Relaxed structures from a DFT study of interstitial H in amorphous Ga-Zn oxide (Ga:Zn = 1:2)

They can include metastable forms and reference structures, such as a clean host or a free molecule. Learned potentials proposed many of the starting structures, and made any amorphous part.

A periodic cell (Ga24HO84Zn48, charge -1), relaxed in HSE06:
157
Lattice="12.6194 0 0 0 12.6194 0 0 0 12.6194" pbc="T T T"
O 3.047 0.089 0.239
Ga 9.965 0.507 0.185
Zn 11.104 10.097 0.226
O 8.421 12.192 0.153
O 1.956 8.692 0.321
Zn 1.972 1.762 0.382
O 3.09 3.369 0.381
Zn 3.734 7.59 0.385
Ga 2.484 10.782 0.425
O 6.753 9.422 0.469
O 9.521 8.812 0.558
O 12.277 6.782 0.657
O 11.743 3.774 0.878
Zn 7.885 7.747 0.851
Zn 8.411 10.43 0.937
Zn 4.794 0.558 1.019
O 2.589 6.128 1.144
Ga 1.216 7.325 1.37
Ga 5.25 9.842 1.426
Ga 6.194 3.665 1.492
O 10.377 1.258 1.773
Ga 3.307 4.591 1.783
O 5.094 5.098 1.892
Zn 11.654 5.459 1.927
O 5.46 2.064 2.008
Ga 11.826 2.33 1.961
O 11.746 9.645 1.993
O 0.973 1.724 2.128
O 4.515 8.302 2.141
O 1.876 10.937 2.157
O 5.324 11.507 2.236
H 11.091 9.012 2.302
O 7.631 3.9 2.635
O 7.47 7.037 2.695
O 8.236 10.425 2.888
Zn 1.584 0.038 2.978
Zn 5.376 6.606 3.146
Zn 0.671 9.73 3.112
O 8.112 0.794 3.239
O 1.465 7.751 3.208
Zn 7.025 11.933 3.183
O 0.357 5.02 3.348
O 3.093 3.801 3.45
Zn 4.332 2.296 3.549
Zn 1.119 3.26 3.631
Ga 7.868 5.438 3.617
O 3.344 0.666 3.749
Ga 9.873 1.193 3.707
O 11.468 2.51 3.749
Zn 8.071 8.632 3.718
Ga 10.592 6.967 3.822
Zn 3.344 8.447 3.823
Zn 4.169 11.547 3.897
Zn 7.422 2.398 3.952
O 10.704 12.28 4.215
Zn 9.641 10.73 4.268
O 9.462 5.562 4.49
Ga 0.815 6.424 4.454
O 9.948 8.673 4.468
Zn 10.522 3.932 4.584
O 6.443 5.494 4.791
O 4.345 7.138 4.834
O 6.551 8.927 4.832
O 3.281 10.123 4.778
O 1.155 12.173 4.927
O 5.762 2.277 5.045
O 9.112 2.493 5.014
O 0.375 9.57 4.986
O 5.821 11.901 5.061
Zn 2.299 1.017 5.445
O 11.835 6.941 5.383
O 1.557 2.78 5.47
Zn 11.938 12.394 5.639
Zn 2.89 4.209 5.652
O 1.953 5.854 5.733
Zn 6.125 7.263 5.737
Ga 1.748 10.473 5.724
Ga 6.692 10.422 5.83
Zn 11.454 8.97 5.943
O 8.455 10.909 5.908
Zn 6.015 4.009 6.023
Ga 5.446 0.795 6.127
O 11.167 3.96 6.456
Zn 3.332 6.982 6.547
Zn 0.07 2.812 6.732
O 3.702 0.923 6.783
O 11.122 10.842 6.766
Zn 9.306 3.255 6.864
Zn 11.309 5.812 6.928
O 4.28 3.875 7.046
O 12.159 1.018 7.08
O 2.22 8.507 7.111
O 7.54 4.09 7.218
O 7.191 7.207 7.374
O 6.214 9.979 7.539
Ga 9.4 10.765 7.467
O 1.69 11.053 7.505
O 6.264 0.483 7.712
Ga 7.869 5.655 8.088
Zn 2.953 12.363 8.133
O 9.725 5.684 8.198
O 0.186 6.12 8.246
Ga 0.875 7.825 8.197
O 12.008 8.882 8.169
Zn 12.472 10.889 8.224
Zn 3.427 2.568 8.301
O 4.133 6.577 8.26
Zn 10.86 0.676 8.399
Zn 7.941 0.855 8.419
O 1.297 3.116 8.409
Ga 7.26 8.739 8.43
O 9.518 2.187 8.509
O 9.047 9.242 8.481
Zn 2.903 9.663 8.587
O 9.318 12.169 8.599
Zn 4.976 4.924 8.66
Zn 5.746 11.47 8.713
Ga 0.805 4.694 9.252
O 3.908 11.117 9.358
O 2.854 1.09 9.527
Zn 0.946 1.503 9.487
O 12.394 12.427 9.525
O 6.716 5.495 9.621
Zn 10.59 8.59 9.57
O 1.869 8.361 9.737
Ga 10.423 5.366 9.886
Zn 3.157 6.884 9.892
O 4.59 3.42 10
O 6.378 8.485 10.014
O 11.873 4.248 10.162
O 7.438 1.752 10.28
Ga 9.132 2.51 10.273
O 2.153 5.25 10.3
O 6.741 11.233 10.291
O 10.234 6.981 10.612
O 9.224 4.246 10.743
Ga 6.121 6.878 10.781
Zn 3.677 12.527 10.918
Ga 5.825 2.464 10.989
O 11.652 9.206 11.199
Zn 3.297 4.218 11.339
Zn 0.938 9.097 11.275
Zn 5.903 9.894 11.3
Zn 7.194 0.019 11.398
O 10.271 1.729 11.448
O 4.4 6.777 11.39
Ga 0.079 12.329 11.353
O 0.588 1.55 11.541
O 1.395 11.054 11.548
Zn 7.7 4.872 11.577
O 5.335 0.831 11.691
Zn 11.779 3.06 11.717
O 7.223 6.545 12.197
O 6.53 3.542 12.309
Zn 10.882 7.603 12.283
O 4.212 10.161 12.522
O 11.349 11.949 12.496

A periodic cell (Ga24HO84Zn48, charge -1), relaxed in r2SCAN:
157
Lattice="12.6194 0 0 0 12.6194 0 0 0 12.6194" pbc="T T T"
O 8.495 12.071 0.147
O 11.53 12.17 0.068
O 3.061 12.611 0.12
Ga 9.965 0.502 0.257
Zn 3.558 7.541 0.331
O 1.744 8.579 0.29
Zn 2.067 1.753 0.363
O 3.199 3.329 0.403
Zn 11.824 10.34 0.432
Ga 2.464 10.705 0.357
O 6.756 9.398 0.46
O 11.774 3.676 0.888
Zn 7.627 7.651 0.928
Zn 4.763 0.474 0.995
Zn 8.428 10.351 1.005
O 2.371 6.033 1.061
O 9.45 8.505 1.125
Ga 6.049 3.594 1.448
Ga 5.212 9.738 1.429
O 11.797 7.047 1.481
Ga 1.095 7.293 1.473
Ga 3.193 4.578 1.803
O 10.271 1.326 1.852
O 5.003 5.065 1.895
O 5.449 1.946 2.006
Ga 11.874 2.204 1.966
O 1.016 1.6 2.068
Zn 11.447 5.155 2.094
O 4.507 8.174 2.118
O 2.057 10.9 2.147
O 11.867 9.789 2.201
O 5.268 11.425 2.211
O 7.544 3.81 2.509
Ga 10.748 8.398 2.496
O 7.402 6.975 2.723
O 8.136 10.412 2.925
Zn 1.608 12.597 3.008
O 0.415 4.957 3.228
Zn 5.439 6.446 3.213
O 1.586 7.719 3.228
Zn 0.913 9.742 3.178
Zn 6.916 11.938 3.187
Ga 8.072 5.341 3.402
O 9.908 5.358 3.361
O 8.115 0.693 3.463
Zn 4.315 2.239 3.549
O 3.07 3.742 3.46
Zn 1.08 3.189 3.68
Zn 8.034 8.578 3.732
O 3.374 0.593 3.773
Ga 9.894 1.234 3.794
O 11.623 2.464 3.781
Zn 7.426 2.403 3.887
Zn 3.456 8.282 3.863
Zn 4.097 11.431 3.907
O 10.002 8.731 4.147
Zn 9.525 10.865 4.24
O 10.711 12.304 4.285
Ga 0.743 6.386 4.38
Zn 10.658 3.997 4.517
H 11.937 6.917 4.709
O 6.782 5.418 4.779
O 3.292 9.967 4.806
O 9.165 2.648 4.948
O 4.42 6.927 4.903
O 6.549 8.829 4.877
O 1.208 12.066 4.933
O 5.787 2.242 5.008
O 0.361 9.533 4.965
O 5.811 11.812 5.062
Zn 2.279 0.951 5.466
O 1.596 2.747 5.5
Zn 2.915 4.221 5.595
O 1.887 5.828 5.68
Zn 11.315 8.986 5.682
Zn 12.022 12.289 5.66
Zn 6.19 7.134 5.779
Ga 1.779 10.207 5.866
Ga 6.705 10.349 5.854
Zn 6.087 3.978 5.971
O 8.51 10.731 5.952
Ga 5.474 0.754 6.09
O 11.205 4.133 6.388
Zn 3.19 6.954 6.592
Zn 0.079 2.877 6.717
O 3.741 0.927 6.761
O 11.205 10.76 6.847
Zn 9.365 3.341 6.866
O 12.123 1.074 6.99
O 4.323 3.875 6.962
Zn 11.309 5.897 7.129
O 11.547 7.753 7.063
O 2.056 8.542 7.086
O 7.544 4.03 7.243
O 7.236 7.161 7.427
Ga 9.472 10.699 7.53
O 1.728 11.071 7.543
O 6.224 9.942 7.57
O 6.304 0.447 7.687
Ga 0.529 7.932 8.101
Zn 3.029 12.347 8.1
Zn 3.465 2.567 8.237
Ga 7.845 5.582 8.164
O 4.106 6.546 8.234
Zn 10.874 0.722 8.342
O 9.678 5.496 8.331
Zn 12.522 11.026 8.321
Zn 7.974 0.88 8.382
O 1.33 3.142 8.364
O 9.542 2.227 8.503
O 0.244 6.108 8.451
Ga 7.249 8.704 8.49
Zn 4.955 4.89 8.603
O 9.031 9.246 8.634
O 9.351 12.187 8.564
Zn 2.816 9.643 8.698
Zn 5.777 11.458 8.715
O 12.323 9.291 9.134
Ga 0.855 4.659 9.342
O 3.935 11.103 9.386
O 2.904 1.089 9.48
Zn 1.015 1.575 9.46
O 12.407 12.599 9.543
O 6.669 5.416 9.65
Zn 10.575 8.648 9.709
O 1.98 8.301 9.772
O 4.615 3.372 9.929
Zn 3.092 6.784 9.866
Ga 10.445 5.309 9.993
O 6.254 8.422 10.019
O 11.885 4.164 10.2
O 7.484 1.698 10.288
Ga 9.175 2.488 10.293
O 6.751 11.155 10.307
O 2.191 5.15 10.419
O 10.339 6.954 10.702
Ga 6.041 6.802 10.784
Zn 3.748 12.546 10.846
Ga 5.831 2.403 10.92
O 9.257 4.195 10.901
Zn 0.732 9.059 11.023
Zn 5.797 9.86 11.276
Zn 3.529 4.324 11.422
O 4.35 6.526 11.45
Ga 0.114 12.473 11.359
Zn 7.252 12.564 11.396
O 0.707 1.637 11.524
O 10.295 1.655 11.46
Zn 7.649 4.804 11.581
O 11.479 9.175 11.627
O 5.387 0.773 11.679
Zn 11.815 2.989 11.729
O 1.174 10.97 11.652
O 7.278 6.544 12.112
O 6.391 3.545 12.262
Zn 10.683 7.619 12.424
O 4.144 9.929 12.499

A periodic cell (Ga24HO84Zn48, charge -1), relaxed in HSE06:
157
Lattice="12.6194 0 0 0 12.6194 0 0 0 12.6194" pbc="T T T"
O 11.493 12.158 0.035
O 3.063 0.018 0.104
O 8.483 12.079 0.15
Ga 9.953 0.503 0.257
Zn 3.542 7.52 0.341
O 1.737 8.538 0.283
Zn 2.048 1.766 0.364
O 3.19 3.333 0.401
Zn 11.891 10.345 0.406
Ga 2.483 10.761 0.356
O 6.747 9.399 0.464
O 11.755 3.673 0.898
Zn 7.627 7.654 0.927
Zn 4.775 0.475 0.986
Zn 8.421 10.354 1.002
O 2.366 6.013 1.079
O 9.447 8.509 1.122
Ga 6.052 3.594 1.45
Ga 5.198 9.745 1.417
O 11.792 7.042 1.485
Ga 1.088 7.273 1.471
Ga 3.196 4.563 1.809
O 10.278 1.312 1.851
O 5 5.054 1.906
O 5.439 1.955 2
Ga 11.865 2.204 1.97
O 1.003 1.602 2.07
Zn 11.44 5.155 2.108
O 4.503 8.184 2.104
O 2.055 10.913 2.135
O 11.881 9.784 2.174
O 5.269 11.425 2.207
O 7.538 3.813 2.512
Ga 10.755 8.413 2.479
O 7.406 6.971 2.724
O 8.139 10.413 2.922
Zn 1.604 12.599 3.015
O 0.412 4.955 3.232
Zn 5.445 6.437 3.22
O 1.584 7.714 3.218
Zn 0.919 9.73 3.159
Zn 6.92 11.929 3.194
O 8.116 0.694 3.441
Ga 8.069 5.34 3.403
O 9.897 5.341 3.371
O 3.069 3.732 3.461
Zn 4.32 2.232 3.551
Zn 1.076 3.188 3.683
Zn 8.046 8.578 3.723
O 3.373 0.592 3.778
Ga 9.89 1.229 3.789
O 11.611 2.464 3.776
Zn 7.43 2.395 3.883
Zn 3.46 8.283 3.852
Zn 4.106 11.435 3.908
O 10.015 8.737 4.128
Zn 9.523 10.865 4.243
O 10.701 12.307 4.289
Ga 0.751 6.385 4.374
Zn 10.646 3.984 4.529
H 11.937 6.913 4.693
O 6.783 5.415 4.778
O 3.282 9.97 4.79
O 4.433 6.945 4.901
O 6.578 8.829 4.887
O 1.206 12.075 4.934
O 5.794 2.232 5.013
O 9.16 2.63 4.952
O 0.366 9.548 4.95
O 5.82 11.803 5.067
Zn 2.286 0.953 5.467
O 1.588 2.744 5.503
Zn 2.902 4.216 5.599
O 1.899 5.836 5.669
Zn 11.33 8.98 5.667
Zn 12.017 12.293 5.659
Zn 6.211 7.136 5.776
Ga 1.778 10.215 5.853
Ga 6.719 10.345 5.86
Zn 6.092 3.967 5.974
O 8.517 10.73 5.959
Ga 5.478 0.745 6.091
O 11.193 4.131 6.395
Zn 3.194 6.963 6.591
Zn 0.071 2.871 6.725
O 3.749 0.92 6.757
Zn 9.362 3.33 6.87
O 11.208 10.758 6.851
O 12.109 1.072 6.994
O 4.323 3.872 6.965
O 11.558 7.747 7.041
Zn 11.301 5.896 7.144
O 2.049 8.544 7.079
O 7.547 4.039 7.245
O 7.244 7.156 7.437
Ga 9.481 10.693 7.532
O 1.732 11.07 7.53
O 6.24 9.928 7.569
O 6.312 0.43 7.676
Ga 0.524 7.934 8.084
Zn 3.026 12.35 8.095
Zn 3.461 2.571 8.239
Ga 7.849 5.58 8.171
O 4.106 6.54 8.234
O 9.677 5.501 8.348
Zn 12.529 11.014 8.32
Zn 10.871 0.715 8.351
Zn 7.975 0.87 8.387
O 1.31 3.153 8.379
O 9.535 2.22 8.51
O 0.247 6.117 8.45
Ga 7.265 8.697 8.492
Zn 4.956 4.888 8.605
O 9.038 9.248 8.639
O 9.351 12.178 8.561
Zn 2.813 9.648 8.681
Zn 5.784 11.439 8.71
O 12.332 9.278 9.129
Ga 0.844 4.672 9.35
O 3.936 11.116 9.37
O 2.899 1.095 9.472
Zn 1.016 1.585 9.477
O 12.414 12.595 9.543
O 6.672 5.418 9.651
Zn 10.583 8.658 9.736
O 2.003 8.317 9.772
O 4.617 3.375 9.941
Zn 3.088 6.785 9.861
Ga 10.436 5.317 10.007
O 6.275 8.414 10.022
O 11.882 4.19 10.22
O 7.479 1.706 10.285
Ga 9.166 2.49 10.292
O 6.742 11.162 10.313
O 2.184 5.155 10.417
O 10.322 6.954 10.715
Ga 6.041 6.798 10.783
Zn 3.767 12.564 10.83
Ga 5.836 2.414 10.927
O 9.25 4.193 10.897
Zn 0.756 9.035 11.037
Zn 5.822 9.848 11.279
Zn 3.519 4.333 11.422
O 4.352 6.533 11.446
Ga 0.092 12.479 11.357
Zn 7.253 12.573 11.389
O 0.686 1.636 11.528
O 10.276 1.666 11.469
Zn 7.655 4.809 11.594
O 11.495 9.159 11.621
O 5.393 0.785 11.676
Zn 11.794 3 11.736
O 1.137 10.971 11.706
O 7.262 6.541 12.12
O 6.403 3.542 12.27
Zn 10.691 7.624 12.43
O 4.141 9.97 12.497

A periodic cell (Ga24HO84Zn48, charge -1), relaxed in r2SCAN:
157
Lattice="12.6194 0 0 0 12.6194 0 0 0 12.6194" pbc="T T T"
O 3.115 0.028 0.033
Zn 2.042 1.739 0.247
O 3.159 3.316 0.231
O 8.424 12.182 0.198
Ga 9.909 0.613 0.255
Zn 11.763 10.328 0.302
Zn 3.526 7.433 0.366
O 1.747 8.475 0.369
Ga 2.519 10.848 0.363
O 6.744 9.412 0.462
Zn 7.687 7.676 0.892
Zn 4.795 0.547 0.963
O 11.845 3.745 0.99
Zn 8.409 10.423 0.981
O 2.272 5.992 1.128
O 9.456 8.621 1.067
Zn 10.255 4.925 1.332
Ga 6.047 3.639 1.417
Ga 5.164 9.736 1.374
O 11.761 7.059 1.596
Ga 1.018 7.248 1.574
O 0.88 1.243 1.726
Ga 3.145 4.497 1.67
O 10.316 1.404 1.877
O 4.92 5.052 1.877
O 5.342 2.037 2.006
Ga 11.987 2.228 2.011
O 4.456 8.178 2.095
O 11.867 9.879 2.115
O 2.188 10.912 2.182
O 5.211 11.431 2.159
Ga 10.748 8.477 2.438
O 7.465 3.828 2.572
O 7.358 7 2.715
O 8.118 10.422 2.908
Zn 1.579 0.019 2.997
H 12.186 5.573 3.049
Zn 5.38 6.481 3.139
Zn 0.896 9.806 3.088
O 2.814 3.651 3.242
Zn 6.835 11.862 3.183
O 7.952 0.702 3.294
O 9.833 5.28 3.307
O 1.509 7.747 3.347
Ga 8.012 5.37 3.42
Zn 4.2 2.32 3.541
Ga 9.704 1.116 3.664
Zn 8.013 8.591 3.678
O 3.323 0.642 3.805
O 11.96 2.598 3.796
O 0.09 5.322 3.825
Zn 3.437 8.374 3.835
Zn 4.033 11.469 3.816
Zn 7.33 2.396 3.862
Zn 1.042 3.53 3.929
O 10.01 8.761 4.109
O 10.645 12.29 4.202
Zn 9.494 10.81 4.259
Zn 10.688 3.96 4.407
O 9.203 2.541 4.813
O 6.712 5.434 4.78
Ga 0.746 6.781 4.825
O 4.414 7.019 4.848
O 6.535 8.864 4.836
O 3.305 10.032 4.827
O 0.393 9.586 4.904
O 1.175 12.138 4.932
O 5.716 2.263 5.008
O 5.771 11.806 5.043
Zn 2.251 1.045 5.472
Zn 11.943 12.336 5.582
O 1.605 2.838 5.672
Zn 6.215 7.157 5.71
Zn 11.337 9.054 5.667
Ga 1.763 10.364 5.793
O 1.949 5.901 5.873
Ga 6.648 10.344 5.861
O 8.439 10.785 5.945
Zn 6.106 3.977 5.969
O 12.022 7.285 5.995
Ga 5.443 0.738 6.055
O 11.11 4.064 6.337
Zn 2.736 4.248 6.269
Zn 3.358 7.094 6.538
O 11.115 10.717 6.731
O 3.731 0.924 6.776
Zn 12.569 2.84 6.761
Zn 9.36 3.213 6.759
O 12.069 1.015 6.967
Zn 11.275 5.859 7.04
O 4.411 3.842 7.115
O 2.125 8.584 7.08
O 7.63 4.02 7.162
O 7.24 7.161 7.349
Ga 9.407 10.678 7.512
O 1.654 11.086 7.521
O 6.192 9.913 7.587
O 6.276 0.479 7.673
Ga 7.877 5.576 8.109
Zn 2.899 12.39 8.1
O 9.719 5.748 8.24
O 4.05 6.616 8.243
Ga 0.748 7.9 8.18
Zn 12.443 10.952 8.265
Zn 10.875 0.69 8.383
Zn 7.97 0.859 8.388
Zn 3.91 2.389 8.359
O 1.03 3.248 8.408
O 0.075 6.215 8.44
O 9.565 2.196 8.474
Ga 7.221 8.636 8.49
Zn 4.976 5 8.612
O 9.004 9.215 8.595
Zn 2.85 9.697 8.638
O 9.342 12.15 8.568
O 12.086 9.1 8.689
Zn 5.768 11.462 8.691
O 3.9 11.163 9.331
Ga 0.691 4.764 9.391
O 2.912 1.147 9.478
Zn 1.015 1.655 9.456
O 6.625 5.458 9.489
O 12.446 12.528 9.493
O 1.909 8.37 9.749
Zn 10.542 8.616 9.757
Zn 3.136 6.87 9.905
O 4.707 3.397 9.98
Ga 10.288 5.417 9.973
O 6.329 8.313 10.076
O 7.496 1.682 10.238
Ga 9.124 2.589 10.239
O 6.648 11.193 10.337
O 11.767 4.37 10.353
O 2.122 5.256 10.351
O 8.924 4.338 10.564
O 10.068 7.024 10.739
Ga 6.156 6.632 10.84
Zn 3.88 12.615 10.799
Ga 6.002 2.563 11.011
Zn 3.472 4.342 11.279
Zn 0.863 8.932 11.259
Zn 5.846 9.772 11.267
Ga 0.058 12.48 11.332
O 0.619 1.657 11.44
O 4.363 6.496 11.44
Zn 7.223 12.605 11.395
O 10.199 1.872 11.538
O 11.579 9.007 11.559
O 5.427 0.908 11.694
Zn 11.79 3.086 11.804
O 1.077 10.96 11.797
O 6.705 3.591 12.341
O 7.232 6.405 12.254
Zn 8.393 4.875 12.389
O 11.296 12.107 12.45
Zn 10.671 7.47 12.47
O 4.108 9.947 12.452

A periodic cell (Ga24HO84Zn48, charge -1), relaxed in HSE06:
157
Lattice="12.6194 0 0 0 12.6194 0 0 0 12.6194" pbc="T T T"
O 3.119 0.054 0.029
Ga 9.911 0.614 0.248
O 3.148 3.325 0.236
O 8.435 12.18 0.186
Zn 2.027 1.751 0.25
Zn 11.779 10.342 0.3
Zn 3.513 7.407 0.387
O 1.74 8.437 0.383
Ga 2.53 10.891 0.368
O 6.733 9.412 0.467
Zn 7.686 7.671 0.89
Zn 4.81 0.549 0.957
O 11.841 3.724 0.988
Zn 8.397 10.423 0.979
O 9.452 8.627 1.065
O 2.268 5.974 1.156
Zn 10.25 4.904 1.342
Ga 6.046 3.645 1.42
Ga 5.151 9.739 1.367
O 11.756 7.072 1.6
Ga 1.01 7.222 1.591
O 0.879 1.248 1.735
Ga 3.147 4.484 1.684
O 10.32 1.389 1.873
O 4.917 5.047 1.889
O 5.337 2.047 1.999
Ga 11.983 2.218 2.013
O 4.456 8.185 2.092
O 11.86 9.887 2.11
O 2.179 10.92 2.176
O 5.21 11.428 2.16
Ga 10.748 8.487 2.426
O 7.456 3.832 2.578
O 7.364 6.996 2.716
O 8.118 10.423 2.906
Zn 1.587 0.021 2.998
H 12.134 5.566 3.08
Zn 0.89 9.797 3.078
Zn 5.384 6.476 3.151
Zn 6.836 11.851 3.193
O 7.946 0.701 3.261
O 2.82 3.638 3.252
O 9.831 5.26 3.326
O 1.507 7.759 3.35
Ga 8.015 5.369 3.418
Zn 4.208 2.311 3.54
Ga 9.69 1.1 3.65
Zn 8.021 8.591 3.67
O 3.327 0.64 3.815
O 11.963 2.602 3.788
O 0.136 5.332 3.778
Zn 3.439 8.373 3.835
Zn 4.042 11.472 3.821
Zn 7.332 2.387 3.852
Zn 1.041 3.535 3.934
O 10.014 8.767 4.095
O 10.632 12.289 4.2
Zn 9.496 10.8 4.26
Zn 10.666 3.922 4.418
O 9.195 2.511 4.814
O 6.718 5.434 4.777
Ga 0.749 6.773 4.813
O 6.561 8.863 4.846
O 3.295 10.038 4.82
O 4.427 7.035 4.858
O 0.396 9.604 4.904
O 1.173 12.153 4.934
O 5.729 2.253 5.014
O 5.781 11.8 5.05
Zn 2.26 1.053 5.474
Zn 11.934 12.339 5.575
O 1.599 2.84 5.68
Zn 6.236 7.158 5.708
Zn 11.351 9.042 5.66
O 1.965 5.906 5.848
Ga 1.759 10.391 5.777
O 11.99 7.255 5.931
Ga 6.661 10.341 5.866
O 8.443 10.789 5.948
Zn 6.113 3.972 5.969
Ga 5.452 0.732 6.057
O 11.1 4.061 6.338
Zn 2.736 4.251 6.257
Zn 3.351 7.102 6.545
O 11.113 10.706 6.731
O 3.743 0.92 6.775
Zn 12.56 2.83 6.767
Zn 9.359 3.21 6.768
O 12.044 1.01 6.964
Zn 11.271 5.862 7.034
O 4.411 3.842 7.112
O 2.118 8.579 7.098
O 7.633 4.03 7.161
O 7.249 7.159 7.358
Ga 9.411 10.675 7.51
O 1.666 11.088 7.51
O 6.203 9.905 7.583
O 6.281 0.467 7.67
Ga 7.882 5.577 8.114
Zn 2.915 12.387 8.099
O 9.719 5.75 8.246
O 4.045 6.61 8.247
Ga 0.766 7.907 8.221
Zn 12.454 10.948 8.251
Zn 10.869 0.683 8.393
Zn 7.97 0.851 8.398
Zn 3.929 2.384 8.358
O 0.993 3.249 8.423
O 0.093 6.22 8.417
O 9.555 2.188 8.481
Ga 7.227 8.632 8.491
Zn 4.972 4.998 8.612
O 9.002 9.221 8.595
Zn 2.851 9.699 8.633
O 9.34 12.14 8.565
O 12.091 9.099 8.687
Zn 5.775 11.445 8.691
O 3.905 11.166 9.325
Ga 0.679 4.772 9.39
O 2.914 1.149 9.469
Zn 1.023 1.659 9.468
O 6.62 5.468 9.482
O 12.449 12.523 9.491
O 1.917 8.379 9.767
Zn 10.546 8.63 9.76
Zn 3.131 6.862 9.907
O 4.709 3.392 9.985
Ga 10.281 5.426 9.978
O 6.327 8.313 10.069
O 7.493 1.691 10.241
Ga 9.117 2.594 10.239
O 2.117 5.247 10.341
O 6.645 11.197 10.342
O 11.764 4.397 10.363
O 8.921 4.34 10.552
O 10.081 7.032 10.735
Zn 3.885 0.005 10.796
Ga 6.145 6.636 10.832
Ga 6.001 2.565 11.018
Zn 3.467 4.345 11.282
Zn 0.879 8.928 11.292
Zn 5.865 9.768 11.271
Ga 0.056 12.479 11.324
O 0.611 1.652 11.44
O 4.359 6.498 11.441
Zn 7.23 12.61 11.389
O 10.187 1.878 11.537
O 11.59 9.019 11.56
O 5.435 0.909 11.692
Zn 11.781 3.094 11.798
O 1.08 10.971 11.816
O 7.222 6.419 12.239
O 6.688 3.596 12.344
Zn 8.381 4.887 12.377
O 11.293 12.112 12.433
Zn 10.672 7.492 12.466
O 4.101 9.98 12.456
